Relaxed structures from a DFT study of SiH2(NEt2)2 adsorbed on bare Mo(110)

They can include metastable forms and reference structures, such as a clean host or a free molecule. Learned potentials proposed many of the starting structures, and made any amorphous part.

A slab (C8H22Mo88N2Si), relaxed in vdW-DF2 with the first 44 atoms held:
121
Lattice="13.3105 0 0 -6.2638 12.1802 0 0 0 31.8308" pbc="T T F"
Mo 6.656 0 5.134
Mo 9.395 0.553 5.134
Mo 12.136 1.107 5.134
Mo 1.566 1.661 5.134
Mo 4.306 2.215 5.134
Mo 7.047 2.768 5.134
Mo 9.787 3.322 5.134
Mo -0.782 3.875 5.134
Mo 1.957 4.43 5.134
Mo 4.698 4.983 5.134
Mo 7.438 5.536 5.134
Mo -3.132 6.09 5.134
Mo -0.391 6.643 5.134
Mo 2.349 7.198 5.134
Mo 5.09 7.751 5.134
Mo 7.829 8.305 5.134
Mo -2.741 8.858 5.134
Mo 0 9.412 5.134
Mo 2.74 9.966 5.134
Mo 5.481 10.52 5.134
Mo -5.09 11.073 5.134
Mo -2.349 11.626 5.134
Mo 0 0 7.417
Mo 2.74 0.553 7.417
Mo 5.481 1.107 7.417
Mo 8.222 1.661 7.417
Mo 10.962 2.215 7.417
Mo 0.391 2.768 7.417
Mo 3.132 3.322 7.417
Mo 5.872 3.875 7.417
Mo 8.613 4.43 7.417
Mo -1.957 4.983 7.417
Mo 0.783 5.536 7.417
Mo 3.523 6.09 7.417
Mo 6.264 6.643 7.417
Mo 9.004 7.198 7.417
Mo -1.566 7.751 7.417
Mo 1.175 8.305 7.417
Mo 3.915 8.858 7.417
Mo 6.656 9.412 7.417
Mo -3.915 9.966 7.417
Mo -1.175 10.52 7.417
Mo 1.566 11.073 7.417
Mo 4.306 11.626 7.417
Mo 6.664 0 9.723
Mo 9.399 0.556 9.712
Mo 12.139 1.11 9.707
Mo 1.565 1.661 9.711
Mo 4.302 2.21 9.72
Mo 7.045 2.767 9.722
Mo 9.785 3.324 9.716
Mo -0.78 3.874 9.705
Mo 1.96 4.438 9.725
Mo 4.705 4.967 9.691
Mo 7.436 5.544 9.721
Mo -3.131 6.09 9.711
Mo -0.382 6.652 9.724
Mo 2.36 7.211 9.714
Mo 5.078 7.742 9.74
Mo 7.829 8.311 9.71
Mo -2.74 8.853 9.717
Mo -0.014 9.418 9.693
Mo 2.735 9.951 9.739
Mo 5.466 10.508 9.718
Mo -5.088 11.076 9.711
Mo -2.348 11.625 9.72
Mo 0.012 0.003 11.899
Mo 2.739 0.554 11.917
Mo 5.476 1.108 11.909
Mo 8.225 1.669 11.915
Mo 10.96 2.226 11.902
Mo 0.391 2.766 11.912
Mo 3.126 3.3 11.902
Mo 5.875 3.864 11.891
Mo 8.613 4.424 11.908
Mo -1.963 4.982 11.909
Mo 0.74 5.492 11.907
Mo 6.293 6.64 11.882
Mo 9.01 7.2 11.912
Mo -1.584 7.742 11.903
Mo 6.68 9.423 11.902
Mo -3.913 9.963 11.907
Mo -1.183 10.521 11.891
Mo 1.555 11.098 11.881
Mo 4.316 11.651 11.906
Mo 3.506 6.063 11.965
Mo 1.164 8.29 11.968
Mo 3.992 8.942 12.04
H 3.676 6.14 13.825
H 1.275 8.413 13.829
Si 2.488 7.29 14.045
N 3.71 8.617 14.517
H 4.482 11.339 14.547
H 5.341 7.275 14.614
H 2.243 10.125 14.731
H -1.072 6.482 15.018
H 5.757 8.927 15.011
H 2.745 4.67 15.084
C 4.999 8.152 15.165
C 3.121 9.788 15.282
H 1.043 4.449 15.417
N 1.715 6.471 15.394
C 4.064 10.98 15.495
C 1.927 5.032 15.709
H 0.587 8.181 15.856
H 3.501 11.805 15.938
C -0.749 6.505 16.062
C 0.65 7.143 16.186
H 4.902 10.748 16.154
H 2.77 9.435 16.259
H -0.772 5.483 16.446
H -1.473 7.093 16.632
C 4.912 7.796 16.662
H 4.135 7.054 16.845
H 5.87 7.374 16.976
C 2.256 4.73 17.184
H 0.944 7.173 17.243
H 2.429 3.657 17.297
H 4.711 8.665 17.29
H 3.156 5.255 17.51
H 1.438 5.004 17.854

A slab (C8H22Mo88N2Si), relaxed in rev-vdW-DF2 with the first 44 atoms held:
121
Lattice="12.98 0 0 -6.1082 11.8777 0 0 0 31.0403" pbc="T T F"
Mo 6.49 0 5.006
Mo 9.162 0.54 5.006
Mo 11.834 1.079 5.006
Mo 1.527 1.62 5.006
Mo 4.199 2.16 5.006
Mo 6.872 2.7 5.006
Mo 9.544 3.239 5.006
Mo -0.763 3.779 5.006
Mo 1.909 4.32 5.006
Mo 4.581 4.859 5.006
Mo 7.253 5.399 5.006
Mo -3.054 5.939 5.006
Mo -0.382 6.478 5.006
Mo 2.291 7.019 5.006
Mo 4.963 7.559 5.006
Mo 7.635 8.098 5.006
Mo -2.673 8.638 5.006
Mo 0 9.178 5.006
Mo 2.673 9.719 5.006
Mo 5.345 10.258 5.006
Mo -4.963 10.798 5.006
Mo -2.291 11.338 5.006
Mo 0 0 7.232
Mo 2.672 0.54 7.232
Mo 5.345 1.079 7.232
Mo 8.017 1.62 7.232
Mo 10.69 2.16 7.232
Mo 0.381 2.7 7.232
Mo 3.054 3.239 7.232
Mo 5.726 3.779 7.232
Mo 8.399 4.32 7.232
Mo -1.909 4.859 7.232
Mo 0.764 5.399 7.232
Mo 3.435 5.939 7.232
Mo 6.108 6.478 7.232
Mo 8.78 7.019 7.232
Mo -1.527 7.559 7.232
Mo 1.145 8.098 7.232
Mo 3.818 8.638 7.232
Mo 6.49 9.178 7.232
Mo -3.818 9.719 7.232
Mo -1.146 10.258 7.232
Mo 1.527 10.798 7.232
Mo 4.199 11.338 7.232
Mo 6.886 2.681 9.45
Mo 9.164 0.535 9.483
Mo 11.833 1.085 9.473
Mo 1.53 1.622 9.461
Mo 4.197 2.157 9.464
Mo 9.546 3.239 9.468
Mo -0.767 3.784 9.472
Mo 1.913 4.325 9.486
Mo 4.588 4.868 9.454
Mo 7.25 5.387 9.487
Mo 9.912 5.933 9.479
Mo -0.388 6.476 9.47
Mo 2.274 7.021 9.454
Mo 4.953 7.551 9.478
Mo 7.626 8.098 9.485
Mo -2.675 8.638 9.472
Mo 0.002 9.174 9.473
Mo 2.679 9.716 9.478
Mo 5.347 10.262 9.472
Mo -4.959 10.806 9.467
Mo -2.286 11.341 9.454
Mo 0.38 11.867 9.472
Mo 0.009 0.037 11.601
Mo 2.674 0.541 11.624
Mo 5.327 1.026 11.612
Mo 8.013 1.61 11.591
Mo 10.68 2.175 11.609
Mo 0.375 2.712 11.62
Mo 3.012 3.202 11.63
Mo 5.691 3.681 11.619
Mo -1.91 4.871 11.607
Mo 0.746 5.389 11.616
Mo -1.532 7.551 11.596
Mo 1.154 8.09 11.601
Mo 3.812 8.649 11.583
Mo 6.474 9.22 11.649
Mo -3.781 9.749 11.598
Mo -1.141 10.249 11.623
Mo 1.529 10.79 11.613
Mo 4.204 11.348 11.611
Mo 8.368 4.345 11.655
Mo 3.445 5.908 11.698
Mo 6.133 6.53 11.683
Mo 8.772 7.002 11.691
H 8.155 8.62 12.691
H 6.01 3.721 13.417
H 3.689 6.23 13.483
H 7.752 4.749 13.621
Si 4.868 4.97 13.617
C 7.679 5.891 13.598
N 6.255 6.206 13.887
H 5.686 9.034 13.854
H 9.652 5.917 14.467
H 2.303 2.592 14.639
H 7.306 8.882 14.644
C 8.665 6.344 14.685
C 6.24 8.65 14.747
H 2.354 5.103 14.794
H 8.783 7.433 14.757
C 5.932 7.179 14.968
H 4.85 7.078 15.144
N 4.295 4.45 15.163
C 2.881 4.486 15.541
C 2.215 3.113 15.608
H 6.211 3.764 15.626
H 5.846 9.234 15.594
H 8.348 5.965 15.675
H 1.143 3.223 15.835
H 6.417 6.832 15.896
H 4.936 2.621 16.034
C 5.192 3.698 16.043
H 2.659 2.469 16.382
H 2.765 5.006 16.511
C 5.21 4.205 17.485
H 5.457 5.277 17.526
H 4.24 4.062 17.981
H 5.964 3.654 18.066

A slab (C8H22Mo88N2Si), relaxed in vdW-DF2 with the first 44 atoms held:
121
Lattice="13.3105 0 0 -6.2638 12.1802 0 0 0 31.8308" pbc="T T F"
Mo 6.656 0 5.134
Mo 9.395 0.553 5.134
Mo 12.136 1.107 5.134
Mo 1.566 1.661 5.134
Mo 4.306 2.215 5.134
Mo 7.047 2.768 5.134
Mo 9.787 3.322 5.134
Mo -0.782 3.875 5.134
Mo 1.957 4.43 5.134
Mo 4.698 4.983 5.134
Mo 7.438 5.536 5.134
Mo -3.132 6.09 5.134
Mo -0.391 6.643 5.134
Mo 2.349 7.198 5.134
Mo 5.09 7.751 5.134
Mo 7.829 8.305 5.134
Mo -2.741 8.858 5.134
Mo 0 9.412 5.134
Mo 2.74 9.966 5.134
Mo 5.481 10.52 5.134
Mo -5.09 11.073 5.134
Mo -2.349 11.626 5.134
Mo 0 0 7.417
Mo 2.74 0.553 7.417
Mo 5.481 1.107 7.417
Mo 8.222 1.661 7.417
Mo 10.962 2.215 7.417
Mo 0.391 2.768 7.417
Mo 3.132 3.322 7.417
Mo 5.872 3.875 7.417
Mo 8.613 4.43 7.417
Mo -1.957 4.983 7.417
Mo 0.783 5.536 7.417
Mo 3.523 6.09 7.417
Mo 6.264 6.643 7.417
Mo 9.004 7.198 7.417
Mo -1.566 7.751 7.417
Mo 1.175 8.305 7.417
Mo 3.915 8.858 7.417
Mo 6.656 9.412 7.417
Mo -3.915 9.966 7.417
Mo -1.175 10.52 7.417
Mo 1.566 11.073 7.417
Mo 4.306 11.626 7.417
Mo 9.396 0.549 9.726
Mo 12.133 1.112 9.716
Mo 1.568 1.663 9.7
Mo 4.304 2.218 9.713
Mo 7.052 2.745 9.686
Mo 9.781 3.328 9.723
Mo -0.787 3.88 9.714
Mo 1.965 4.439 9.729
Mo 4.713 5.004 9.719
Mo 7.429 5.529 9.736
Mo 10.172 6.092 9.72
Mo -0.396 6.64 9.715
Mo 2.333 7.202 9.696
Mo 5.074 7.74 9.726
Mo 7.818 8.29 9.738
Mo -2.743 8.857 9.718
Mo 0.001 9.408 9.717
Mo 2.747 9.963 9.721
Mo 5.484 10.521 9.71
Mo -5.081 11.083 9.706
Mo -2.345 11.63 9.696
Mo 0.388 12.169 9.715
Mo 0.011 0.034 11.895
Mo 2.741 0.551 11.922
Mo 5.468 1.057 11.906
Mo 8.221 1.637 11.884
Mo 10.964 2.214 11.906
Mo 0.384 2.78 11.914
Mo 3.077 3.263 11.92
Mo 5.831 3.784 11.928
Mo 8.611 4.411 11.887
Mo -1.959 5.001 11.904
Mo 0.768 5.532 11.906
Mo -1.571 7.742 11.895
Mo 1.181 8.3 11.893
Mo 3.917 8.858 11.879
Mo 6.636 9.438 11.924
Mo -3.878 10.005 11.901
Mo -1.173 10.511 11.919
Mo 1.57 11.064 11.91
Mo 4.317 11.63 11.905
Mo 3.526 6.057 11.99
Mo 8.982 7.214 11.985
Mo 6.334 6.731 12.1
H 8.345 8.91 13.027
H 6.09 3.854 13.77
H 3.703 6.155 13.862
Si 4.911 5.018 13.989
H 7.809 5.014 14.111
C 7.642 6.103 14.136
N 6.207 6.354 14.357
H 5.596 9.219 14.511
H 9.625 6.253 14.96
H 1.524 3.733 15.056
H 8.742 7.765 15.123
C 8.642 6.683 15.153
H 7.153 9.007 15.325
H 5.426 2.509 15.372
N 4.265 4.274 15.433
C 6.092 8.777 15.381
C 5.785 7.277 15.486
H 4.703 7.168 15.571
H 2.795 5.751 15.759
C 4.987 3.171 16.122
C 1.854 3.843 16.093
C 3.076 4.779 16.169
H 8.354 6.397 16.174
H 5.685 9.272 16.268
H 6.211 6.872 16.41
H 2.076 2.848 16.485
H 6.89 4.162 16.536
H 4.258 2.571 16.673
H 1.026 4.257 16.675
C 6.089 3.659 17.085
H 3.348 4.948 17.22
H 6.53 2.813 17.62
H 5.69 4.358 17.825
